Relaxed structures: GaAs0.5P0.5/ZnSe on Ge(110)

Each layer is strained to the substrate's lattice, and an alloy is one quasirandom cell.

A superlattice of the two layers (As16Ga32P16Se32Zn32), relaxed in r2SCAN:
128
Lattice="7.9903 0 0 0 11.3 0 0 0 31.4943" pbc="T T T"
As 2.005 4.29 0.956
As 5.984 4.287 0.98
As 2.006 9.912 0.977
P 5.983 9.918 0.991
Ga 7.942 11.242 1.034
Ga 3.996 5.688 1.09
Ga 7.989 5.674 1.093
Ga 4.042 11.279 1.079
P 4.011 1.461 2.923
As 7.976 1.468 2.925
Ga 2.05 2.831 2.905
P 4.008 7.162 2.942
P 7.976 7.161 2.925
Ga 5.99 8.532 2.922
Ga 5.943 2.879 2.97
Ga 1.998 8.489 2.962
As 2.012 4.327 4.838
P 5.976 4.328 4.848
Ga 7.938 5.698 4.801
P 2.012 9.925 4.847
P 5.978 9.929 4.848
Ga -0.001 11.249 4.845
Ga 3.996 11.297 4.802
Ga 4.045 5.747 4.86
Ga 5.991 2.918 6.75
As 4.009 1.458 6.774
As 7.974 1.455 6.775
Ga 1.997 2.871 6.793
P 4.01 7.153 6.783
As 7.977 7.152 6.776
Ga 2.05 8.52 6.752
Ga 5.942 8.565 6.794
Ga 3.997 5.79 8.735
P 5.977 9.931 8.745
Ga 7.935 11.299 8.736
Ga 4.047 0.043 8.776
As 2.013 4.324 8.755
As 5.978 4.327 8.755
Ga 7.989 5.743 8.779
As 2.009 9.935 8.751
P 4.012 1.448 10.683
As 7.975 1.453 10.692
Ga 2.052 2.817 10.684
Ga 5.94 2.868 10.729
P 4.009 7.156 10.678
P 7.975 7.153 10.678
Ga 1.998 8.48 10.724
Ga 5.991 8.525 10.669
Ga 3.997 0.009 12.57
As 2.01 4.338 12.6
P 5.977 4.336 12.602
Ga 7.94 5.706 12.555
Ga 4.042 5.752 12.597
P 2.012 9.938 12.605
P 5.979 9.938 12.59
Ga 7.989 11.263 12.629
Ga 5.992 2.852 14.443
Ga 2.045 8.453 14.439
Ga 5.948 8.465 14.443
Ga 1.998 2.812 14.49
P 4.004 7.118 14.531
As 7.985 7.11 14.546
As 4.006 1.438 14.551
As 7.979 1.439 14.574
Zn 3.996 5.717 16.406
Zn 3.997 0.005 16.486
Se 2.012 4.219 16.536
Se 5.98 4.222 16.515
Zn 0.001 5.665 16.473
Se 2.005 9.837 16.514
Se 5.985 9.835 16.521
Zn 7.987 11.296 16.494
Se 0.001 1.356 18.535
Se 3.996 1.351 18.535
Zn 2.004 2.765 18.521
Zn 5.989 2.765 18.505
Se 0.002 6.999 18.535
Se 3.994 6.995 18.511
Zn 2 8.407 18.513
Zn 5.991 8.401 18.518
Se 1.998 4.182 20.514
Se 5.993 4.181 20.503
Zn 0 5.593 20.528
Zn 3.996 5.593 20.514
Se 1.998 9.831 20.504
Se 5.994 9.829 20.507
Zn 0 11.245 20.526
Zn 3.996 11.242 20.528
Se 0 1.357 22.52
Se 3.997 1.355 22.522
Zn 1.999 2.768 22.508
Zn 5.993 2.77 22.502
Se 0 7.008 22.521
Se 3.996 7.006 22.512
Zn 1.999 8.419 22.501
Zn 5.993 8.42 22.507
Se 1.999 4.184 24.501
Se 5.993 4.183 24.499
Zn 0 5.595 24.518
Zn 3.997 5.597 24.514
Se 1.999 9.83 24.499
Se 5.993 9.828 24.51
Zn 0 11.242 24.514
Zn 3.997 11.243 24.519
Se 0 1.359 26.505
Se 3.995 1.357 26.516
Zn 1.998 2.772 26.494
Zn 5.993 2.77 26.493
Se 0 7.005 26.518
Se 3.995 7.004 26.516
Zn 1.999 8.417 26.492
Zn 5.992 8.416 26.508
Se 1.996 4.179 28.489
Se 5.994 4.175 28.489
Zn 3.999 5.585 28.513
Zn 7.986 5.591 28.515
Se 1.997 9.826 28.483
Se 5.993 9.822 28.507
Zn 3.997 11.233 28.506
Zn 7.988 11.233 28.49
Se 4.003 1.364 30.506
Se 7.982 1.362 30.485
Zn 1.997 2.827 30.538
Zn 5.993 2.838 30.546
Se 4.008 7.043 30.502
Se 7.976 7.043 30.507
Zn 1.998 8.484 30.537
Zn 5.99 8.534 30.605
